Relaxed structures: amorphous SiO2/HfO2 with an oxide layer of 50% Ho and 50% In

Each slab has the added oxide between SiO2 below and HfO2 above. Learned potentials melted, quenched and relaxed it. DFT then relaxed only its middle, for up to 12 steps.

A slab (Hf24Ho4In4O108Si24), relaxed in r2SCAN:
164
Lattice="10.5 0 0 0 10.5 0 0 0 29" pbc="T T F"
O 3.003 5.303 5.146
O 2.218 7.992 5.179
O 0.328 6.162 5.379
O 0.389 10.054 5.416
O 3.007 0.001 5.709
O 3.948 2.685 5.7
Si 1.937 6.441 5.684
O 8.006 0.011 5.837
O 5.602 4.932 5.926
O 9.13 8.247 5.905
Si 1.809 9.397 5.941
Si 4.059 4.326 5.992
O 8.254 5.712 6.144
Si 9.46 9.825 6.2
Si 9.542 6.713 6.257
Si 3.913 1.186 6.418
O 5.473 0.71 6.574
Si 6.841 5.403 6.923
Si 6.946 0.243 7.08
O 2.064 6.485 7.309
O 3.537 4.511 7.473
O 1.465 8.93 7.504
O 6.519 6.773 7.747
O 9.767 10.467 7.69
O 10.076 6.903 7.784
O 3.166 1.264 7.864
O 7.665 1.368 8.032
O 7.048 4.171 7.979
O 6.835 9.361 7.95
Si 1.074 7.456 8.144
Si 9.141 1.09 8.706
Si 6.793 7.977 8.806
O 10.055 2.446 8.942
Si 3.444 4.701 9.049
O 3.681 9.143 8.968
Si 3.155 0.221 9.227
O 3.613 6.277 9.409
O 2.044 3.91 9.477
Si 6.409 4.006 9.474
O 4.792 3.949 9.593
O 1.184 7.366 9.735
Si 0.464 3.526 9.802
O 10.276 5.021 9.823
O 8.095 7.991 9.78
Si 4.015 7.805 9.928
O 5.635 7.875 9.917
O 1.786 0.059 10.054
O 9.016 0.444 10.179
O 4.204 0.964 10.272
O 6.945 2.733 10.339
O 6.96 5.287 10.324
Si 0.398 6.259 10.655
O 0.282 3.021 11.329
O 9.863 7.224 11.411
Si 8.42 7.909 11.356
O 3.39 7.955 11.38
Si 9.06 0.407 11.778
Ho 1.886 9.31 11.846
Si 3.933 1.228 11.866
Si 6.804 2.519 11.942
Si 6.669 5.524 11.892
O 1.352 5.777 11.858
O 2.609 2.21 12.115
O 8.611 9.354 12.12
O 5.128 5.751 12.193
O 7.518 6.887 12.284
O 0.107 0.684 12.373
O 8.003 1.495 12.387
O 5.336 1.976 12.378
Si 1.019 2.145 12.459
O 7.056 4.041 12.665
O 3.464 10.43 12.662
Si 0.991 6.218 13.405
O 1.004 7.875 13.523
O 10.046 5.628 13.843
Hf 4.261 6.098 13.922
O 0.838 2.758 13.951
O 2.239 5.618 14.254
O 4.36 4.154 14.714
O 3.844 7.948 14.692
O 5.878 6.462 14.948
In 9.655 3.803 14.988
Ho 9.025 7.339 15.093
In 2.473 3.593 15.296
O 7.47 9.065 15.3
Ho 6.441 3.996 15.408
In 1.995 8.436 15.443
O 8.079 2.557 15.486
O 4.581 10.351 15.584
O 8.188 5.395 15.742
Hf 5.653 8.597 15.721
O 1.127 10.198 15.949
O 0.51 7.08 16.069
O 0.742 4.151 16.236
O 2.712 2.144 17.067
O 5.987 2.222 17.113
Hf 4.422 0.855 17.224
Ho 7.84 0.957 17.154
O 2.919 4.776 17.318
O 8.906 7.59 17.256
O 6.108 4.776 17.423
O 2.776 7.423 17.364
O 6.114 7.407 17.438
O 9.863 1.81 17.524
Hf 1.084 5.758 17.49
Hf 1.122 0.764 17.578
O 5.876 10.002 17.701
Hf 7.86 5.856 17.766
O 9.696 5.078 17.911
In 4.456 6.057 17.921
O 3.03 10.255 18.222
O 0.646 9.627 18.692
O 8.142 9.742 18.805
Hf 9.598 8.401 18.925
Hf 2.787 3.331 18.98
Hf 6.143 3.282 18.976
Hf 9.739 3.318 18.982
Hf 2.482 8.526 18.995
Hf 6.401 8.641 19.031
O 1.093 4.378 19.175
O 7.852 4.401 19.233
O 4.453 1.895 19.347
O 7.82 1.935 19.283
O 0.889 7.144 19.319
O 1.097 1.887 19.434
O 4.445 4.49 19.391
O 4.424 7.609 19.447
O 7.853 7.173 19.478
O 2.673 3.091 21.091
O 6.17 3.092 21.087
O 9.671 3.093 21.088
O 2.674 8.339 21.074
O 6.177 8.342 21.073
O 9.68 8.339 21.072
O 2.675 0.564 21.278
O 6.174 0.566 21.282
O 9.676 0.565 21.276
O 2.677 5.809 21.274
O 6.175 5.812 21.266
O 9.675 5.811 21.271
Hf 0.925 1.68 21.57
Hf 4.424 1.681 21.574
Hf 7.926 1.681 21.571
Hf 0.927 6.926 21.554
Hf 4.425 6.928 21.553
Hf 7.926 6.93 21.552
Hf 2.675 4.344 22.672
Hf 6.174 4.348 22.667
Hf 9.673 4.345 22.67
Hf 2.675 9.588 22.662
Hf 6.176 9.59 22.663
Hf 9.677 9.588 22.659
O 0.921 3.046 23.044
O 4.426 3.049 23.047
O 7.923 3.051 23.043
O 0.925 8.29 23.03
O 4.428 8.296 23.025
O 7.928 8.297 23.025
O 0.925 0.233 23.091
O 4.422 0.236 23.097
O 7.928 0.237 23.092
O 0.925 5.489 23.088
O 4.426 5.493 23.088
O 7.922 5.495 23.086

A slab (Hf24Ho4In4O108Si24), relaxed in r2SCAN:
164
Lattice="10.5 0 0 0 10.5 0 0 0 29" pbc="T T F"
O 7.656 1.917 5.338
O 2.867 2.865 5.303
O 5.545 3.432 5.27
O 0.218 3.483 5.265
O 0.972 0.906 5.401
O 0.403 8.743 5.458
O 8.999 10.304 5.458
O 10.279 6.094 5.575
O 8.203 4.44 5.674
Si 1.363 2.436 5.792
Si 7.058 3.302 5.886
Si 9.795 4.607 6.025
O 2.228 7.192 5.988
Si 0.024 10.211 5.98
Si 4.264 2.882 6.149
Si 7.805 0.562 6.203
Si 0.621 7.326 6.198
O 6.435 10.212 6.199
O 4.045 9.175 6.448
O 4.459 1.349 6.678
Si 3.308 7.849 6.997
Si 5.028 10.358 6.981
O 4.31 6.599 7.287
O 1.403 2.57 7.413
O 4.238 3.925 7.406
O 6.815 3.069 7.457
O 10.083 4.404 7.637
O 0.079 10.281 7.617
O 8.265 0.832 7.748
O 2.075 5.135 7.818
O 0.199 7.421 7.783
Si 3.682 5.298 8.04
Si 1.043 3.939 8.213
O 2.537 8.238 8.385
O 5.268 10.115 8.56
Si 9.358 0.05 8.669
Si 1.128 7.792 9.043
Si 6.663 3.224 9.091
O 8.586 9.21 9.101
O 6.681 4.8 9.502
O 4.014 5.571 9.614
O 5.335 2.502 9.708
O 1.07 3.575 9.756
O 9.869 0.924 9.896
O 7.946 2.647 9.9
O 1.309 6.459 9.943
O 7.447 7.182 10.1
O 0.603 8.882 10.124
Si 5.088 9.673 10.082
O 4.535 8.168 10.266
Si 7.905 8.673 10.44
O 4.22 0.322 10.793
Si 9.02 1.934 10.835
Si 7.086 5.74 10.756
Si 4.322 6.649 10.778
O 6.595 9.636 10.794
Si 4.432 1.967 10.996
O 2.997 2.724 11.017
Si 1.423 3.245 11.36
Si 1.561 6.307 11.525
O 10.178 2.819 11.585
O 5.663 6.153 11.602
O 8.946 8.736 11.672
Si 0.092 8.807 11.696
O 8.106 5.243 11.842
O 3.114 6.654 11.85
O 1.222 4.804 11.965
O 8.403 1.092 12.068
O 0.566 7.334 12.274
O 5.301 2.042 12.36
O 0.664 10.004 12.555
In 6.583 0.469 12.87
O 1.557 2.534 12.98
In 10.31 1.161 13.409
Ho 9.603 4.619 13.393
O 6.345 9.076 13.685
Ho 6.364 6.893 13.924
O 9.063 2.707 14.287
Si 1.64 3.131 14.551
O 8.21 5.747 14.588
O 0.871 4.498 14.66
O 6.5 1.21 14.859
O 4.337 7.451 14.884
O 9.324 10.495 14.853
O 0.765 7.824 15.104
O 3.1 2.929 15.233
In 2.631 8.608 15.245
O 0.934 1.842 15.321
O 5.617 5.092 15.351
Ho 5.231 2.858 15.516
O 3.679 10.385 15.459
Ho 5.763 9.546 15.767
Hf 8.344 1.621 15.863
Hf 10.159 9.125 16.016
O 6.789 7.482 16.07
Hf 7.548 5.19 16.376
O 7.257 3.24 16.463
O 1.286 9.995 16.525
Hf 2.449 1.198 16.569
Hf 4.756 6.455 16.685
O 7.547 10.38 16.752
O 4.38 1.847 17.329
O 4.347 8.373 17.351
O 3.293 5.421 17.465
O 9.295 1.554 17.732
O 8.991 5.678 17.67
O 6.259 5.854 17.927
O 9.501 8.684 17.894
O 1.686 1.513 18.371
In 7.644 7.414 18.371
Hf 7.855 0.104 18.681
O 6.532 9.057 18.961
O 6.659 1.541 19.101
O 1.049 3.986 19.106
O 2.123 9.044 19.064
Hf 4.769 1.906 19.326
Hf 0.03 2.002 19.309
Hf 2.699 5.229 19.293
O 1.062 6.607 19.338
Hf 4.125 8.755 19.282
Hf 9.98 5.255 19.392
Hf 0.334 8.522 19.499
O 9.561 0.057 19.886
O 4.051 0.173 19.902
O 9.183 3.486 19.927
O 3.833 3.613 19.889
O 3.788 6.918 19.925
O 9.073 7.099 19.957
O 5.212 1.799 21.574
O 10.463 1.8 21.576
O 5.215 5.301 21.576
O 10.465 5.301 21.577
O 5.214 8.799 21.576
O 10.464 8.8 21.575
O 2.685 1.798 21.77
O 7.936 1.797 21.769
O 2.685 5.296 21.771
O 7.936 5.297 21.771
O 2.686 8.795 21.771
O 7.935 8.797 21.771
Hf 3.799 0.047 22.058
Hf 9.049 0.047 22.058
Hf 3.799 3.546 22.059
Hf 9.051 3.546 22.059
Hf 3.8 7.047 22.06
Hf 9.05 7.048 22.059
Hf 1.213 1.796 23.159
Hf 6.463 1.795 23.159
Hf 1.214 5.295 23.162
Hf 6.464 5.295 23.161
Hf 1.214 8.794 23.161
Hf 6.464 8.795 23.159
O 10.418 0.049 23.532
O 5.167 0.051 23.532
O 5.168 3.549 23.531
O 10.417 3.549 23.533
O 5.167 7.049 23.535
O 10.417 7.051 23.535
O 2.359 0.045 23.581
O 7.609 0.045 23.582
O 2.36 3.545 23.585
O 7.61 3.545 23.584
O 2.358 7.043 23.584
O 7.608 7.045 23.583

A slab (Hf24Ho4In4O108Si24), relaxed in r2SCAN:
164
Lattice="10.5 0 0 0 10.5 0 0 0 29" pbc="T T F"
O 1.528 5.65 5.277
O 10.086 7.745 5.376
O 4.692 8.739 5.417
O 2.846 0.21 5.525
O 2.357 2.89 5.478
O 7.409 8.107 5.464
O 0.362 1.265 5.552
O 3.949 4.829 5.902
O 2.122 8.178 5.896
O 8.904 10.155 5.946
Si 1.901 1.433 6.04
Si 2.369 4.428 6.031
Si 0.961 7.053 5.958
Si 8.849 8.543 6.097
Si 3.306 9.261 6.124
O 8.444 2.309 6.177
O 6.804 4.389 6.19
Si 5.981 8.136 6.228
Si 9.491 1.085 6.397
Si 5.364 5.053 6.671
O 5.612 6.641 6.711
Si 8.04 3.655 7.001
O 9.398 4.539 7.253
O 1.598 4.3 7.487
O 0.579 6.617 7.475
O 6.166 9.104 7.535
O 1.927 1.31 7.673
O 8.875 8.168 7.671
O 3.611 9.394 7.723
O 9.86 1.13 7.984
Si 0.256 5.11 7.99
O 5.057 4.369 8.102
O 7.438 3.297 8.478
Si 4.966 9.235 8.614
Si 0.757 1.27 8.789
Si 6.015 3.634 9.187
O 4.666 7.788 9.332
Si 8.964 8.076 9.283
O 0.445 5.12 9.582
O 5.273 2.315 9.706
O 0.497 2.599 9.687
O 0.031 8.268 9.679
O 5.102 10.285 9.774
O 1.212 0.156 9.866
O 8.535 6.624 9.905
O 8.125 9.257 10.035
O 3.624 5.386 10.112
Si 3.749 6.986 10.348
O 6.134 4.617 10.491
Si 5.398 1.061 10.739
Si 0.311 3.885 10.657
O 2.358 7.638 10.788
Si 0.772 7.831 11.036
O 6.969 0.891 11.154
O 9.559 0.643 11.268
O 9.324 4.311 11.268
Si 4.772 5.023 11.274
Si 8.15 10.318 11.278
Si 0.608 0.189 11.366
Si 8.988 5.947 11.358
O 10.469 6.642 11.741
O 4.753 6.703 11.69
O 4.429 1.182 11.983
O 1.182 3.683 11.982
O 0.71 9.155 12.031
O 1.424 0.994 12.451
O 4.289 4.185 12.49
O 7.994 6.228 12.535
O 8.143 9.578 12.705
Ho 2.968 2.552 12.901
In 4.503 7.167 13.707
O 5.779 8.894 13.691
Ho 10.1 3.254 13.826
O 7.943 3.625 14.053
Si 7.344 9.299 14.095
Ho 1.458 9.981 14.2
O 3.13 8.562 14.366
O 5.811 5.886 14.53
O 3.131 0.899 14.576
Ho 8.04 5.903 14.614
O 0.055 1.004 14.748
O 6.96 0.346 14.783
O 1.734 3.267 14.764
O 10.251 5.141 14.882
O 8.038 8.138 14.916
In 4.828 10.32 14.866
O 3.061 6.001 15.094
O 5.156 2.919 15.272
Hf 7.118 2.443 15.431
O 9.221 2.664 15.988
Hf 1.415 4.923 16.023
Hf 4.902 4.864 15.976
In 2.871 2.153 16.224
Si 10.099 1.358 16.25
Hf 2.902 7.836 16.353
O 1.485 9.436 16.404
O 4.428 9.316 16.628
O 6.922 4.617 16.693
O 3.242 4.062 16.944
O 1.303 6.704 16.983
O 9.456 0.173 17.1
O 4.499 6.535 17.118
O 0.912 1.687 17.295
O 7.068 1.935 17.37
O 4.048 1.271 17.639
O 0.54 4.411 17.915
Hf 0.606 9.858 18.272
O 2.913 8.224 18.438
O 7.638 9.422 18.351
Hf 7.494 4.264 18.631
Hf 4.198 9.871 18.562
O 10.344 8.168 18.728
Hf 7.816 0.792 18.758
Hf 0.56 6.314 18.865
Hf 0.484 2.66 19.111
O 8.931 2.93 19.055
Hf 4.204 6.749 19.061
In 7.415 7.686 19.218
Hf 4.237 2.416 19.256
O 5.841 3.474 19.307
O 5.351 8.382 19.284
O 2.331 0.068 19.411
O 9.073 5.728 19.374
O 6.187 5.903 19.385
O 9.781 0.493 19.526
O 5.692 0.6 19.529
O 2.379 3.002 19.488
O 2.413 5.822 19.573
O 0.625 1.69 21.163
O 4.125 1.688 21.165
O 7.628 1.691 21.164
O 0.628 6.938 21.162
O 4.126 6.939 21.16
O 7.626 6.941 21.162
O 0.63 4.412 21.358
O 4.128 4.412 21.359
O 7.628 4.414 21.358
O 0.632 9.663 21.36
O 4.129 9.662 21.36
O 7.628 9.664 21.359
Hf 2.381 0.277 21.65
Hf 5.879 0.278 21.649
Hf 9.38 0.277 21.647
Hf 2.379 5.527 21.646
Hf 5.878 5.527 21.645
Hf 9.379 5.527 21.645
Hf 0.629 2.941 22.747
Hf 4.129 2.942 22.749
Hf 7.629 2.942 22.747
Hf 0.63 8.191 22.746
Hf 4.128 8.189 22.747
Hf 7.627 8.191 22.746
O 2.377 1.649 23.119
O 5.878 1.649 23.119
O 9.379 1.645 23.119
O 2.381 6.898 23.116
O 5.877 6.898 23.116
O 9.377 6.895 23.117
O 2.379 4.09 23.176
O 5.879 4.089 23.173
O 9.379 4.087 23.17
O 2.379 9.339 23.178
O 5.878 9.338 23.175
O 9.379 9.335 23.17

A slab (Hf24Ho4In4O108Si24), relaxed in r2SCAN:
164
Lattice="10.5 0 0 0 10.5 0 0 0 29" pbc="T T F"
O 2.196 9.582 5.171
O 3.457 1.497 5.31
O 4.907 9.695 5.33
O 2.229 6.995 5.456
O 3.56 4.339 5.553
O 10.252 8.343 5.687
Si 3.481 10.419 5.742
Si 1.383 8.343 5.89
O 7.583 8.795 5.941
Si 3.714 2.834 6.24
Si 2.72 5.62 6.22
Si 6.082 9.27 6.406
O 9.355 0.16 6.526
O 10.402 2.577 6.451
O 1.267 4.969 6.541
Si 9.071 9.065 6.597
O 5.261 2.635 6.761
O 6.335 0.138 7.222
Si 0.986 3.529 7.215
Si 9.438 1.567 7.307
O 2.467 2.821 7.337
O 5.471 8.047 7.27
O 3.37 10.364 7.382
O 7.912 2.169 7.46
O 3.667 6.087 7.466
O 1.453 8.596 7.496
Si 6.341 1.71 7.577
O 9.073 8.654 8.186
Si 4.519 7.212 8.279
Si 2.511 9.425 8.4
O 0.241 3.894 8.588
O 10.253 1.353 8.701
O 7.543 4.831 8.806
O 9.43 6.233 8.927
O 3.45 8.221 8.99
Si 9.24 4.565 9.093
O 5.979 1.673 9.168
O 5.248 6.236 9.343
Si 8.311 8.657 9.602
O 1.861 10.366 9.564
Si 6.776 5.883 9.791
O 7.478 10.01 9.782
Si 0.791 1.124 9.93
O 7.301 7.425 9.871
Si 6.297 0.534 10.295
O 9.079 3.53 10.301
O 1.204 6.656 10.29
O 1.64 2.408 10.437
Si 10.08 6.796 10.372
O 9.611 8.359 10.547
O 4.989 10.267 10.8
O 10.495 0.721 11.265
O 6.657 5.292 11.346
O 2.646 4.606 11.422
O 7.07 1.306 11.521
Si 2.131 6.163 11.51
O 3.485 7.09 11.544
O 9.5 5.923 11.567
Ho 3.401 9.305 11.833
Si 2.012 3.139 11.861
Ho 8.539 4.138 12.156
O 1.277 9.16 12.233
Si 0.023 10.121 12.458
O 3.137 2.21 12.561
Ho 5.065 6.156 12.593
O 8.874 9.95 12.631
Si 7.851 0.714 12.812
O 0.781 3.423 12.945
O 1.468 6.372 12.939
O 5.315 8.224 13.249
O 8.571 2.057 13.395
O 6.672 0.13 13.781
O 4.028 10.283 13.924
O 0.347 0.206 13.999
Si 5.497 9.581 14.11
O 9.329 4.866 14.176
O 4.242 4.985 14.22
In 3.567 1.782 14.469
In 10.364 2.172 14.51
Ho 0.878 5.473 14.583
O 6.983 4.886 15.422
O 1.841 2.49 15.533
O 1.225 7.444 15.505
Si 8.581 4.671 15.601
O 8.495 9.127 15.674
In 0.07 9.348 15.711
O 5.786 9.27 15.707
O 5.045 2.481 15.778
Hf 5.08 4.607 15.899
O 9.05 3.151 16.031
O 1.994 10.053 16.35
In 2.894 8.115 16.406
O 9.337 5.8 16.522
Si 7.208 9.607 16.455
O 10.172 0.812 16.703
O 4.409 6.496 16.69
O 7.134 0.572 17.23
Hf 1.624 1.367 17.251
O 4.269 3.846 17.697
O 10.355 8.422 17.773
O 7.139 8.574 17.808
O 3.562 1.13 17.94
Hf 5.371 2.015 17.919
Hf 8.934 2 17.881
O 7.156 3.149 17.902
O 0.299 2.872 18.049
O 7.062 6.015 18.117
Hf 8.881 7.042 18.07
O 3.938 8.717 18.061
Hf 5.418 7.222 18.358
O 1.887 5.456 18.902
O 1.52 0.419 19.123
O 8.961 0.385 19.227
O 9.283 5.622 19.349
O 5.501 0.478 19.383
Hf 0.151 9.489 19.45
Hf 3.443 10.056 19.424
Hf 0.374 4.293 19.461
Hf 7.164 4.439 19.456
Hf 3.545 4.487 19.457
Hf 7.176 9.867 19.514
O 5.09 5.782 19.641
O 8.852 3.15 19.838
O 5.47 3.162 19.867
O 8.831 8.347 19.907
O 2.05 3.156 20.024
O 5.642 8.442 19.969
O 1.945 8.593 19.958
O 3.695 4.349 21.58
O 0.195 4.351 21.578
O 7.197 4.351 21.579
O 0.195 9.599 21.561
O 3.692 9.598 21.56
O 7.194 9.598 21.562
O 0.197 1.827 21.769
O 3.7 1.825 21.769
O 7.198 1.827 21.77
O 0.196 7.072 21.761
O 3.697 7.073 21.763
O 7.196 7.072 21.762
Hf 1.946 8.19 22.045
Hf 5.447 8.189 22.045
Hf 8.947 8.188 22.045
Hf 1.948 2.941 22.065
Hf 5.448 2.941 22.066
Hf 8.947 2.943 22.065
Hf 0.197 0.352 23.148
Hf 3.697 0.351 23.148
Hf 7.198 0.352 23.149
Hf 0.196 5.609 23.158
Hf 3.696 5.61 23.159
Hf 7.196 5.609 23.159
O 1.944 4.317 23.534
O 5.446 4.317 23.533
O 8.945 4.317 23.534
O 1.948 9.564 23.513
O 5.445 9.564 23.512
O 8.949 9.562 23.513
O 1.948 1.502 23.585
O 5.449 1.502 23.587
O 8.947 1.501 23.587
O 1.945 6.758 23.578
O 5.446 6.759 23.58
O 8.946 6.758 23.58

A slab (Hf24Ho4In4O108Si24), relaxed in r2SCAN:
164
Lattice="10.5 0 0 0 10.5 0 0 0 29" pbc="T T F"
O 2.8 1.732 5.151
O 3.78 4.45 5.244
O 2.109 9.531 5.383
O 5.702 6.305 5.499
O 2.849 6.98 5.576
Si 3.501 2.99 5.933
Si 4.111 5.93 5.895
O 8.087 7.658 5.969
Si 2.239 0.499 6.082
Si 1.842 8.138 6.225
O 0.204 7.961 6.281
O 4.866 2.257 6.423
O 8.111 5.045 6.372
Si 7.133 6.383 6.371
O 0.777 1.049 6.508
O 9.102 10.183 6.487
Si 9.228 8.556 6.739
O 8.94 2.442 6.796
Si 9.775 1.052 7.096
O 2.535 3.349 7.198
O 3.264 0.193 7.363
Si 8.142 3.76 7.397
O 4.159 5.885 7.519
O 6.579 3.515 7.675
O 2.259 8.384 7.794
Si 5.511 2.351 7.898
O 6.653 6.576 7.913
O 4.837 8.443 7.927
O 8.918 8.432 8.329
Si 3.508 9.333 8.257
Si 5.133 6.892 8.362
O 6.283 1.079 8.543
O 9.939 0.973 8.716
Si 2.794 3.078 8.767
O 8.663 4.085 8.908
O 4.367 2.756 8.966
O 1.954 1.777 9.225
O 0.306 6.53 9.323
O 1.9 4.329 9.411
Si 9.565 7.593 9.581
Si 0.625 1.041 9.754
O 5.178 6.517 9.936
O 3.511 9.571 9.86
O 8.323 6.545 9.979
O 1.018 10.022 10.063
Si 6.749 0.812 10.204
Si 8.514 4.966 10.204
Si 0.914 5.308 10.257
O 6.889 9.721 10.371
O 7.996 1.69 10.786
O 7.093 4.573 10.93
O 9.966 4.633 10.938
O 9.645 8.462 10.898
Si 2.321 9.717 10.979
Si 5.874 5.698 11.149
O 5.509 1.275 11.249
O 0.321 1.83 11.196
O 1.759 5.836 11.492
In 7.743 8.396 11.637
O 2.692 3.14 11.704
O 4.635 4.928 11.811
O 2.487 0.552 11.915
O 2.146 8.469 11.93
Si 1.705 1.935 12.159
O 6.522 6.696 12.243
Ho 8.929 2.588 12.506
Si 3.716 3.928 12.68
Si 5.513 1.502 12.838
Hf 2.468 6.841 13.003
O 4.679 2.812 13.329
O 6.541 9.181 13.426
O 7 1.707 13.472
O 4.19 7.884 13.533
O 8.813 8.107 13.535
O 4.594 0.292 13.585
O 1.113 2.313 13.574
O 3.03 4.878 13.777
O 8.773 5.083 13.77
Si 4.972 9.212 13.946
In 6.862 5.553 14.127
O 1.075 6.49 14.334
Si 7.691 8.703 14.533
O 9.285 1.851 14.557
Hf 9.739 6.64 14.913
O 1.945 0.207 15.283
O 5.324 5.188 15.337
O 7.152 7.375 15.311
Hf 0.554 1.737 15.509
O 8 9.948 15.475
Hf 7.571 1.559 15.629
O 4.925 9.318 15.553
Hf 3.823 0.781 15.824
O 5.622 1.731 15.829
O 10.049 8.41 15.904
Ho 2.342 4.832 15.959
O 3.464 2.785 16.215
O 7.509 3.491 16.298
O 2.81 7.184 16.323
O 0.819 3.387 16.431
Ho 5.045 7.179 16.458
O 9.747 5.642 16.61
In 1.581 8.842 16.653
Hf 5.339 3.634 16.818
O 10.342 0.739 17.14
Hf 8.988 9.582 17.431
O 3.322 10.222 17.401
O 7.589 0.747 17.5
O 3.955 5.128 17.526
O 6.859 5.688 17.696
Hf 8.547 4.585 17.778
O 7.733 8.355 18.242
O 0.168 8.794 18.301
O 5.93 2.876 18.52
O 4.997 7.787 18.577
O 8.842 2.898 18.872
Ho 0.114 1.519 19.215
Hf 3.637 6.223 19.199
O 2.525 7.961 19.171
Hf 7.129 1.503 19.271
Hf 6.978 6.896 19.309
Hf 3.667 9.662 19.262
O 8.86 5.902 19.519
In 0.478 7.256 19.565
O 2.007 0.229 19.742
O 5.474 0.162 19.695
O 8.927 0.283 19.673
O 1.786 5.534 19.686
O 5.431 5.615 19.852
O 3.676 3.816 21.35
O 0.174 9.066 21.349
O 0.175 3.817 21.353
O 7.176 3.815 21.352
O 3.676 9.065 21.35
O 7.175 9.065 21.351
O 0.175 1.093 21.547
O 3.676 1.092 21.546
O 7.176 1.093 21.548
O 0.177 6.344 21.544
O 3.676 6.343 21.548
O 7.177 6.342 21.547
Hf 1.925 5.23 21.835
Hf 5.426 5.23 21.835
Hf 8.926 5.23 21.835
Hf 1.925 10.48 21.832
Hf 5.426 10.479 21.835
Hf 8.924 10.481 21.834
Hf 0.176 2.566 22.936
Hf 3.676 2.566 22.933
Hf 7.176 2.567 22.936
Hf 0.176 7.815 22.933
Hf 3.676 7.816 22.935
Hf 7.177 7.815 22.934
O 1.929 3.86 23.307
O 5.422 3.861 23.308
O 8.922 3.862 23.309
O 1.924 9.11 23.306
O 5.425 9.11 23.308
O 8.924 9.11 23.308
O 1.925 1.419 23.358
O 5.425 1.42 23.359
O 8.926 1.421 23.36
O 1.925 6.67 23.36
O 5.426 6.67 23.36
O 8.928 6.669 23.36

A slab (Hf24Ho4In4O108Si24), relaxed in r2SCAN:
164
Lattice="10.5 0 0 0 10.5 0 0 0 29" pbc="T T F"
O 2.996 5.014 5.039
O 5.366 3.873 5.439
O 5.246 6.572 5.379
Si 4.455 5.193 5.742
O 0.257 4.085 6.003
O 7.318 8.254 5.974
Si 1.819 4.564 6.106
O 7.016 1.911 6.178
O 10.146 8.079 6.328
Si 5.887 7.631 6.464
O 3.101 0.407 6.56
O 2.465 3.141 6.627
Si 5.922 2.995 6.699
O 4.772 8.794 6.717
O 1.563 6.036 6.77
Si 8.675 8.676 6.812
O 8.685 10.321 6.86
O 2.119 8.527 7.146
Si 8.118 1.306 7.212
Si 0.922 7.451 7.209
Si 3.167 1.871 7.308
O 9.255 2.443 7.323
Si 3.418 9.474 7.293
O 4.248 5.209 7.399
O 4.739 2.2 7.456
Si 10.026 3.853 7.456
O 6.521 4.073 7.79
O 6.17 6.789 7.837
O 9.201 5.213 7.857
O 8.483 7.932 8.237
Si 5.619 5.339 8.31
O 7.323 1.287 8.627
O 0.644 3.569 8.61
O 0.328 7.123 8.702
O 2.486 1.594 8.763
Si 9.276 6.598 8.756
O 3.622 9.763 8.895
Si 2.636 0.279 9.717
O 5.198 5.207 9.86
O 8.449 6.08 10.048
Si 1.154 3.802 10.143
Si 7.593 1.786 10.16
O 8.342 3.256 10.233
O 2.613 4.559 10.21
O 1.223 10.207 10.182
O 0.037 4.842 10.716
Si 8.937 4.699 10.771
Si 4.029 4.827 10.925
O 8.478 0.661 10.996
O 6.188 1.804 10.959
O 3.436 0.764 11.051
O 1.107 2.578 11.16
In 0.345 0.778 11.694
O 4.469 3.548 11.81
O 4.002 6.019 12.058
Si 5.453 2.372 12.276
O 8.502 4.919 12.272
O 7.275 8.993 12.437
Si 8.305 10.217 12.397
Si 3.276 0.566 12.628
O 9.836 9.803 12.693
O 3.409 9.498 12.982
O 4.587 1.35 13.212
O 9.447 2.473 13.216
O 6.564 2.955 13.307
O 1.922 1.08 13.382
O 6.339 5.74 13.402
Si 4.748 6.058 13.488
O 7.81 0.715 13.619
Si 7.933 5.425 13.641
Si 8.005 2.456 14.028
O 4.876 7.633 13.998
In 0.63 3.025 14.217
O 8.572 6.809 14.188
In 6.966 8.177 14.284
Si 3.549 8.599 14.308
O 2.342 7.589 14.478
O 0.819 5.107 14.557
O 4.121 5.122 14.632
O 8.112 4.202 14.667
Ho 0.232 7.306 14.761
O 2.419 3.116 15.295
O 7.611 2.083 15.598
Ho 6.036 3.935 15.635
O 3.953 9.537 15.572
In 8.716 0.312 15.662
O 9.992 9.162 15.679
Ho 3.011 1.128 15.884
O 10.439 1.904 15.872
Hf 2.415 5.023 15.852
O 6.828 9.382 15.909
O 4.807 2.257 16.34
O 6.198 6.039 16.262
O 1.117 6.605 16.686
Hf 5.356 9.26 17.308
O 3.774 4.739 17.53
O 1.484 0.579 17.559
O 1.337 4.047 17.566
O 4.059 7.6 17.716
O 4.028 0.376 17.838
O 9.258 0.586 17.773
Ho 10.496 9.248 17.783
Hf 0.142 2.279 17.851
O 6.345 3.862 17.874
O 9.301 4.003 17.857
O 9.373 7.313 17.874
Hf 5.461 5.986 18.037
Hf 0.048 5.639 18.125
Hf 5.446 1.992 18.233
O 6.51 0.214 18.254
O 6.472 7.958 18.412
Hf 2.748 4.122 19.244
O 1.605 9.083 19.247
Hf 2.651 0.416 19.31
Hf 7.919 3.972 19.341
Hf 8.116 0.629 19.425
O 1.649 2.307 19.369
O 1.607 5.894 19.398
Hf 8.097 7.39 19.396
Hf 2.957 7.58 19.412
O 6.904 5.72 19.493
O 6.902 2.247 19.701
O 4.123 2.39 19.693
O 9.43 2.221 19.764
O 9.069 9.268 19.759
O 9.378 5.698 19.874
O 4.133 5.784 19.855
O 4.077 9.278 19.894
O 2.937 0.528 21.494
O 8.188 0.529 21.483
O 2.938 4.007 21.492
O 8.189 4.006 21.484
O 2.95 7.517 21.489
O 8.201 7.517 21.479
O 0.218 0.519 21.689
O 5.466 0.519 21.688
O 0.218 4.012 21.69
O 5.467 4.012 21.688
O 0.229 7.515 21.68
O 5.477 7.516 21.676
Hf 4.35 2.266 21.98
Hf 9.601 2.265 21.973
Hf 4.362 5.765 21.97
Hf 9.614 5.763 21.966
Hf 4.361 9.266 21.972
Hf 9.614 9.266 21.964
Hf 1.692 0.517 23.08
Hf 6.945 0.518 23.072
Hf 1.693 4.012 23.079
Hf 6.945 4.012 23.072
Hf 1.699 7.514 23.073
Hf 6.951 7.515 23.064
O 2.996 5.764 23.443
O 8.246 5.764 23.435
O 2.995 9.268 23.444
O 8.246 9.269 23.433
O 0.544 2.265 23.502
O 2.988 2.268 23.461
O 5.796 2.267 23.501
O 8.238 2.267 23.452
O 0.555 5.768 23.497
O 5.806 5.77 23.493
O 0.554 9.262 23.496
O 5.807 9.263 23.494
